Relaxed structures from a DFT study of these cases:
- the reaction Al(dmae)* + F* + Hdmae(g) → Al(dmae)2* + HF(g) (dmae = 2-dimethylaminoethoxide) at a top Al atom (originally bonded to 6 F) on α-AlF3(01-12) at its sixfold site
- the reaction Al(dmae)2* + F* → Al vacancy + AlF(dmae)2(g) (dmae = 2-dimethylaminoethoxide) at a top Al atom (originally bonded to 6 F) on α-AlF3(01-12) at its sixfold site
- the reaction Al* + 3 F* → Al vacancy + AlF3(g) at a top Al atom (originally bonded to 6 F) on α-AlF3(01-12) at its sixfold site
- the reaction Al* + 3 F* + 2 Hdmae(g) → Al vacancy + AlF(dmae)2(g) + 2 HF(g) (dmae = 2-dimethylaminoethoxide) at a top Al atom (originally bonded to 6 F) on α-AlF3(01-12) at its sixfold site
- the vacancy left by removing a top Al atom (originally bonded to 6 F) and 3 F on α-AlF3(01-12) at its sixfold site
- the etch reaction AlF3(s) + 2 Hdmae(g) → AlF(dmae)2(g) + 2 HF(g) (dmae = 2-dimethylaminoethoxide) of bulk AlF3 (R-3c)
- a top Al atom (originally bonded to 6 F) carrying 1 dmae (the surface has 1 F fewer; dmae = 2-dimethylaminoethoxide) on α-AlF3(01-12) at its sixfold site
- a top Al atom (originally bonded to 6 F) carrying 2 dmae (the surface has 2 F fewer; dmae = 2-dimethylaminoethoxide) on α-AlF3(01-12) at its sixfold site

They can include metastable forms and reference structures, such as a clean host or a free molecule. Learned potentials proposed many of the starting structures, and made any amorphous part.

A slab (47 Al and 141 F atoms), relaxed in r2SCAN+rVV10 with the first 56 atoms held:
188
Lattice="13.872 0 0 0.5614 13.8607 0 0 0 30" pbc="T T F"
F 6.68 0.451 6
F 13.616 0.451 6.001
F 3.353 3.916 6
F 10.285 3.914 6.001
F 6.958 7.379 6.001
F 13.898 7.383 6
F 3.633 10.847 6
F 10.57 10.849 6
F 1.965 0.369 7.363
F 8.901 0.369 7.363
F 3.991 1.794 7.396
F 10.927 1.794 7.397
F 5.574 3.834 7.363
F 12.509 3.834 7.362
F 0.663 5.26 7.395
F 7.6 5.259 7.396
F 2.246 7.3 7.363
F 9.181 7.299 7.362
F 4.272 8.725 7.396
F 11.207 8.725 7.395
F 5.854 10.765 7.363
F 12.791 10.765 7.363
F 0.944 12.19 7.396
F 7.88 12.19 7.396
Al 0.153 0.141 7.579
Al 7.089 0.141 7.579
Al 3.762 3.606 7.579
Al 10.697 3.606 7.58
Al 0.434 7.072 7.579
Al 7.37 7.071 7.579
Al 4.042 10.536 7.579
Al 10.978 10.537 7.579
Al 3.605 0.18 7.966
Al 10.541 0.18 7.967
Al 0.277 3.646 7.966
Al 7.214 3.645 7.967
Al 3.886 7.111 7.966
Al 10.822 7.111 7.965
Al 0.559 10.576 7.966
Al 7.494 10.576 7.966
F 6.93 1.913 8.076
F 13.866 1.913 8.076
F 2.002 3.298 8.083
F 8.938 3.297 8.086
F 3.603 5.378 8.076
F 10.539 5.378 8.075
F 5.611 6.763 8.085
F 12.546 6.763 8.082
F 7.211 8.843 8.075
F 14.147 8.843 8.077
F 2.283 10.227 8.084
F 9.219 10.228 8.083
F 3.883 12.308 8.076
F 10.819 12.308 8.077
F 5.891 13.693 8.084
F 12.827 13.693 8.084
F 4.149 3.343 9.421
F 11.069 3.349 9.449
F 0.815 6.816 9.422
F 7.755 6.799 9.421
F 11.362 10.238 9.407
F 4.397 10.28 9.436
F 8.021 13.733 9.41
F 1.075 13.75 9.46
F 3.304 0.588 9.626
F 10.246 0.643 9.609
F 6.925 4.073 9.617
F 13.851 4.058 9.615
F 3.587 7.531 9.621
F 10.501 7.54 9.607
F 7.139 10.997 9.601
F 14.127 10.989 9.622
F 11.49 12.405 10.746
F 9.32 10.973 10.775
F 5.461 0.598 10.907
F 0.671 2.004 10.925
F 7.612 2.008 10.868
F 9.088 4.042 10.921
F 2.149 4.071 10.863
F 4.288 5.484 10.89
F 11.21 5.486 10.927
F 5.75 7.526 10.898
F 12.672 7.535 10.882
F 7.877 8.935 10.859
F 0.931 8.95 10.904
F 4.549 12.409 10.913
F 12.395 0.587 10.954
F 2.396 10.977 10.963
Al 7.208 0.273 11.125
Al 3.893 3.742 11.142
Al 0.56 7.206 11.141
Al 7.499 7.2 11.136
Al 11.07 10.689 11.11
Al 0.274 0.274 11.215
Al 10.836 3.72 11.19
Al 4.159 10.671 11.161
Al 10.681 0.248 11.332
Al 0.438 3.743 11.35
Al 10.959 7.228 11.316
Al 7.627 10.668 11.316
Al 3.743 0.282 11.379
Al 7.365 3.735 11.352
Al 4.036 7.207 11.363
Al 0.66 10.676 11.37
F 3.501 2.048 11.612
F 5.613 3.418 11.593
F 12.556 3.422 11.602
F 7.125 5.504 11.606
F 14.043 5.514 11.586
F 2.278 6.896 11.619
F 9.223 6.893 11.613
F 3.784 8.969 11.621
F 10.704 8.984 11.615
F 5.88 10.345 11.607
F 12.777 10.375 11.618
F 7.387 12.432 11.585
F 14.315 12.426 11.626
F 2.559 13.816 11.645
F 9.483 13.781 11.556
F 10.457 2.004 11.672
F 10.67 11.238 12.771
F 6.997 0.727 12.878
F 3.625 4.203 12.888
F 10.563 4.186 12.938
F 7.251 7.657 12.886
F 14.121 7.662 12.885
F 3.9 11.124 12.921
F 13.843 0.683 12.981
F 0.882 3.505 13.034
F 8.041 10.399 13.017
F 11.485 13.571 13.018
F 4.149 0.032 13.099
F 7.737 3.465 13.066
F 4.438 6.944 13.083
F 11.356 7 13.073
F 0.947 10.358 13.126
Al 10.737 12.315 14.17
F 12.631 3.616 14.34
F 0.455 5.54 14.345
F 7.437 12.456 14.344
F 5.661 3.451 14.447
F 7.224 5.528 14.438
F 4.011 8.998 14.428
F 0.796 12.407 14.351
Al 7.263 0.3 14.532
F 3.668 2.078 14.485
Al 3.939 3.81 14.549
F 2.353 7.034 14.488
Al 0.62 7.263 14.53
Al 7.559 7.254 14.538
F 6.003 10.372 14.479
F 2.089 0.026 14.552
Al 10.879 3.702 14.602
F 9.274 6.808 14.567
Al 4.299 10.728 14.558
F 9.55 13.633 14.563
Al 0.34 0.329 14.68
F 10.701 2.068 14.793
Al 11.076 7.092 14.821
Al 7.427 3.734 14.914
Al 0.495 3.782 14.891
Al 4.129 7.242 14.947
Al 7.796 10.706 14.872
F 9.542 11.192 14.907
F 12.124 11.838 14.912
Al 3.826 0.314 14.982
F 0.762 2.033 15.012
F 8.007 8.883 15.043
Al 0.9 10.754 14.953
F 5.643 0.544 15.14
F 7.712 1.899 15.069
F 2.315 4.028 15.149
F 9.192 4.035 15.087
F 4.336 5.435 15.105
F 0.833 8.916 15.074
F 4.632 12.346 15.127
F 12.851 7.261 15.175
F 5.94 7.48 15.155
F 2.66 10.843 15.213
F 11.192 5.391 15.278
F 10.773 8.578 15.459
F 12.98 0.31 15.765
F 7.035 4.003 16.509
F 13.941 4.162 16.457
F 3.763 7.565 16.535
F 14.153 10.927 16.457
F 7.481 11.02 16.474
F 3.522 0.604 16.588

A slab (47 Al and 141 F atoms), relaxed in r2SCAN+rVV10 with the first 56 atoms held:
188
Lattice="13.872 0 0 0.5614 13.8607 0 0 0 30" pbc="T T F"
F 6.68 0.451 6
F 13.616 0.451 6.001
F 3.353 3.916 6
F 10.285 3.914 6.001
F 6.958 7.379 6.001
F 13.898 7.383 6
F 3.633 10.847 6
F 10.57 10.849 6
F 1.965 0.369 7.363
F 8.901 0.369 7.363
F 3.991 1.794 7.396
F 10.927 1.794 7.397
F 5.574 3.834 7.363
F 12.509 3.834 7.362
F 0.663 5.26 7.395
F 7.6 5.259 7.396
F 2.246 7.3 7.363
F 9.181 7.299 7.362
F 4.272 8.725 7.396
F 11.207 8.725 7.395
F 5.854 10.765 7.363
F 12.791 10.765 7.363
F 0.944 12.19 7.396
F 7.88 12.19 7.396
Al 0.153 0.141 7.579
Al 7.089 0.141 7.579
Al 3.762 3.606 7.579
Al 10.697 3.606 7.58
Al 0.434 7.072 7.579
Al 7.37 7.071 7.579
Al 4.042 10.536 7.579
Al 10.978 10.537 7.579
Al 3.605 0.18 7.966
Al 10.541 0.18 7.967
Al 0.277 3.646 7.966
Al 7.214 3.645 7.967
Al 3.886 7.111 7.966
Al 10.822 7.111 7.965
Al 0.559 10.576 7.966
Al 7.494 10.576 7.966
F 6.93 1.913 8.076
F 13.866 1.913 8.076
F 2.002 3.298 8.083
F 8.938 3.297 8.086
F 3.603 5.378 8.076
F 10.539 5.378 8.075
F 5.611 6.763 8.085
F 12.546 6.763 8.082
F 7.211 8.843 8.075
F 14.147 8.843 8.077
F 2.283 10.227 8.084
F 9.219 10.228 8.083
F 3.883 12.308 8.076
F 10.819 12.308 8.077
F 5.891 13.693 8.084
F 12.827 13.693 8.084
F 4.142 3.332 9.419
F 11.077 3.354 9.44
F 0.81 6.802 9.425
F 7.763 6.788 9.413
F 1.097 13.734 9.419
F 8.032 13.737 9.419
F 4.379 10.289 9.455
F 11.339 10.289 9.46
F 3.293 0.583 9.62
F 10.217 0.661 9.599
F 6.91 4.06 9.619
F 13.831 4.07 9.617
F 3.567 7.524 9.613
F 10.497 7.525 9.607
F 7.185 10.991 9.615
F 14.147 11.009 9.613
F 9.335 11.004 10.848
F 11.527 12.452 10.8
F 5.458 0.594 10.865
F 12.399 0.625 10.866
F 0.672 2.019 10.88
F 7.603 2.009 10.88
F 2.128 4.065 10.872
F 9.078 4.05 10.92
F 4.282 5.466 10.863
F 11.212 5.486 10.948
F 5.748 7.508 10.855
F 12.676 7.512 10.887
F 0.967 8.939 10.913
F 7.909 8.925 10.88
F 2.398 10.983 10.957
F 4.549 12.395 10.963
Al 0.275 0.275 11.126
Al 7.207 0.26 11.136
Al 3.881 3.735 11.133
Al 0.564 7.203 11.138
Al 7.498 7.198 11.12
Al 10.825 3.737 11.158
Al 4.163 10.651 11.219
Al 10.677 0.264 11.298
Al 0.423 3.743 11.346
Al 4.037 7.193 11.338
Al 10.948 7.248 11.316
Al 0.675 10.679 11.343
Al 11.08 10.727 11.264
Al 3.749 0.274 11.354
Al 7.349 3.729 11.352
Al 7.662 10.666 11.368
F 3.486 2.046 11.599
F 10.454 2.037 11.649
F 5.596 3.415 11.62
F 12.541 3.424 11.63
F 7.111 5.49 11.6
F 14.042 5.502 11.625
F 2.276 6.858 11.609
F 9.217 6.865 11.618
F 3.768 8.934 11.621
F 10.704 8.965 11.627
F 5.895 10.285 11.557
F 12.84 10.325 11.586
F 7.384 12.437 11.612
F 14.314 12.446 11.622
F 2.548 13.824 11.614
F 9.494 13.829 11.6
F 13.83 0.74 12.863
F 6.895 0.752 12.874
F 3.556 4.214 12.87
F 10.529 4.176 12.947
F 7.211 7.623 12.854
F 14.11 7.653 12.883
F 10.862 11.223 12.872
F 11.094 0.019 13.045
F 4.469 6.888 13.042
F 3.804 11.031 12.972
F 4.161 0.07 13.064
F 7.74 3.439 13.076
F 0.807 3.461 13.078
F 11.319 7.002 13.088
F 0.984 10.43 13.137
F 8.117 10.401 13.079
F 6.055 11.321 13.786
F 2.123 0.708 14.342
F 9.074 0.682 14.329
F 7.853 5.579 14.317
F 2.441 7.541 14.295
F 4.632 9.056 14.314
F 4.26 2.185 14.405
F 5.717 4.108 14.418
F 12.651 4.074 14.396
F 0.972 5.58 14.434
F 1.35 12.534 14.447
Al 0.408 0.397 14.493
Al 7.308 0.443 14.521
Al 3.967 3.908 14.519
Al 0.713 7.318 14.509
Al 7.555 7.31 14.512
F 8.062 12.59 14.537
Al 10.928 3.9 14.598
Al 4.528 10.838 14.64
F 9.314 7.44 14.706
Al 10.834 0.367 14.761
F 11.17 2.137 14.771
Al 11.143 7.282 14.822
Al 7.454 10.803 14.835
Al 3.874 0.44 14.889
Al 0.564 3.832 14.91
Al 7.468 3.882 14.891
Al 4.193 7.358 14.855
F 7.314 8.966 14.943
Al 1.101 10.731 14.895
F 12.623 0.053 15.006
F 5.671 0.209 15.137
F 0.228 2.034 15.134
F 2.348 3.555 15.125
F 9.296 3.641 15.139
F 3.838 5.543 15.122
F 5.958 6.942 15.125
F 12.94 6.966 15.074
F 0.667 8.952 15.148
F 4.152 12.534 15.058
F 7.246 2.087 15.162
F 10.875 5.561 15.289
F 2.796 10.499 15.262
F 11.281 8.757 15.511
F 5.784 10.716 15.918
F 13.901 11.2 16.046
F 8.564 10.766 16.059
F 10.969 13.582 16.203
F 3.815 7.79 16.417
F 3.506 0.862 16.461
F 0.19 4.248 16.479
F 7.216 4.349 16.47

A slab (47 Al and 141 F atoms), relaxed in r2SCAN+rVV10 with the first 56 atoms held:
188
Lattice="13.872 0 0 0.5614 13.8607 0 0 0 30" pbc="T T F"
F 6.68 0.451 6
F 13.616 0.451 6.001
F 3.353 3.916 6
F 10.285 3.914 6.001
F 6.958 7.379 6.001
F 13.898 7.383 6
F 3.633 10.847 6
F 10.57 10.849 6
F 1.965 0.369 7.363
F 8.901 0.369 7.363
F 3.991 1.794 7.396
F 10.927 1.794 7.397
F 5.574 3.834 7.363
F 12.509 3.834 7.362
F 0.663 5.26 7.395
F 7.6 5.259 7.396
F 2.246 7.3 7.363
F 9.181 7.299 7.362
F 4.272 8.725 7.396
F 11.207 8.725 7.395
F 5.854 10.765 7.363
F 12.791 10.765 7.363
F 0.944 12.19 7.396
F 7.88 12.19 7.396
Al 0.153 0.141 7.579
Al 7.089 0.141 7.579
Al 3.762 3.606 7.579
Al 10.697 3.606 7.58
Al 0.434 7.072 7.579
Al 7.37 7.071 7.579
Al 4.042 10.536 7.579
Al 10.978 10.537 7.579
Al 3.605 0.18 7.966
Al 10.541 0.18 7.967
Al 0.277 3.646 7.966
Al 7.214 3.645 7.967
Al 3.886 7.111 7.966
Al 10.822 7.111 7.965
Al 0.559 10.576 7.966
Al 7.494 10.576 7.966
F 6.93 1.913 8.076
F 13.866 1.913 8.076
F 2.002 3.298 8.083
F 8.938 3.297 8.086
F 3.603 5.378 8.076
F 10.539 5.378 8.075
F 5.611 6.763 8.085
F 12.546 6.763 8.082
F 7.211 8.843 8.075
F 14.147 8.843 8.077
F 2.283 10.227 8.084
F 9.219 10.228 8.083
F 3.883 12.308 8.076
F 10.819 12.308 8.077
F 5.891 13.693 8.084
F 12.827 13.693 8.084
F 4.143 3.352 9.431
F 11.068 3.372 9.443
F 0.807 6.783 9.415
F 7.737 6.806 9.429
F 11.33 10.247 9.448
F 4.433 10.275 9.416
F 1.115 13.745 9.447
F 7.997 13.75 9.438
F 3.332 0.61 9.629
F 10.255 0.583 9.619
F 6.869 4.113 9.586
F 13.85 4.058 9.62
F 3.57 7.538 9.617
F 10.509 7.496 9.631
F 7.194 11.001 9.617
F 14.066 11.042 9.575
F 12.431 0.598 10.846
F 0.937 8.93 10.768
F 2.413 10.999 10.782
F 11.511 12.367 10.826
F 7.596 2.034 10.862
F 2.141 4.088 10.885
F 9.062 4.079 10.891
F 4.269 5.503 10.906
F 5.723 7.542 10.904
F 12.657 7.512 10.887
F 7.855 8.943 10.884
F 4.56 12.429 10.91
F 5.476 0.624 10.978
F 0.685 2.012 10.951
F 11.184 5.461 11
F 9.347 10.983 10.961
Al 3.877 3.756 11.146
Al 0.536 7.207 11.122
Al 7.478 7.218 11.142
Al 4.151 10.693 11.125
Al 0.265 0.267 11.196
Al 7.24 0.278 11.184
Al 10.817 3.703 11.195
Al 0.696 10.662 11.227
Al 11.111 10.681 11.198
Al 7.342 3.759 11.255
Al 10.722 0.235 11.393
Al 3.749 0.299 11.382
Al 0.417 3.748 11.353
Al 4.004 7.235 11.356
Al 10.947 7.208 11.383
Al 7.618 10.686 11.352
F 10.419 2.022 11.585
F 3.493 2.068 11.636
F 5.604 3.439 11.598
F 12.544 3.414 11.62
F 7.089 5.512 11.598
F 14.033 5.522 11.607
F 2.252 6.913 11.621
F 9.186 6.901 11.635
F 3.748 8.998 11.61
F 10.716 8.968 11.648
F 12.853 10.31 11.598
F 5.849 10.363 11.601
F 7.358 12.444 11.62
F 14.353 12.392 11.611
F 2.565 13.823 11.638
F 9.494 13.788 11.575
F 3.656 4.238 12.912
F 7.156 7.603 12.914
F 14.098 7.73 12.867
F 1.23 10.235 12.885
F 3.78 11.154 12.882
F 13.835 0.645 12.968
F 7.058 0.803 12.954
F 0.884 3.542 13.044
F 7.7 3.534 12.992
F 10.469 4.044 12.989
F 7.936 10.315 13.044
F 10.909 11.14 12.969
F 11.696 13.787 12.988
F 4.132 0.038 13.116
F 11.325 6.946 13.118
F 4.371 6.996 13.095
F 12.677 4.276 14.188
F 1.307 12.447 14.211
F 8.049 12.509 14.199
F 13.075 11.055 14.3
F 4.271 2.207 14.431
F 0.957 5.682 14.386
F 9.277 7.51 14.45
F 2.352 7.666 14.433
F 11.507 9.061 14.447
F 5.956 11.032 14.367
F 2.148 0.649 14.5
Al 0.62 7.393 14.518
F 4.448 9.135 14.458
Al 0.895 10.78 14.506
Al 4.234 10.876 14.529
Al 7.352 0.365 14.639
Al 3.92 3.917 14.584
Al 7.539 7.408 14.581
Al 0.409 0.427 14.658
Al 7.494 3.814 14.681
Al 10.982 3.912 14.672
F 7.721 5.606 14.738
Al 11.239 10.792 14.675
Al 0.468 3.914 14.844
F 5.726 4.172 14.766
Al 7.755 10.847 14.846
Al 4.096 7.388 14.929
Al 11.08 7.355 14.95
F 9.502 10.508 14.946
Al 3.901 0.44 14.954
F 0.19 2.152 14.983
F 5.689 0.128 15.134
F 7.083 2.192 15.135
F 2.306 3.61 15.14
F 3.8 5.587 15.132
F 5.891 7.109 15.131
F 0.526 9.118 15.121
F 9.151 3.692 15.161
F 10.8 5.567 15.207
F 12.907 7.093 15.159
F 7.428 9.033 15.173
F 2.555 10.566 15.159
F 4.133 12.486 15.189
F 8.863 0.476 15.267
F 11.344 2.49 15.396
F 14.103 13.694 16.003
F 11.488 11.556 16.103
F 14.007 4.38 16.405
F 7.431 11.327 16.406
F 3.67 0.895 16.537
F 3.796 7.765 16.523
F 10.743 7.772 16.521
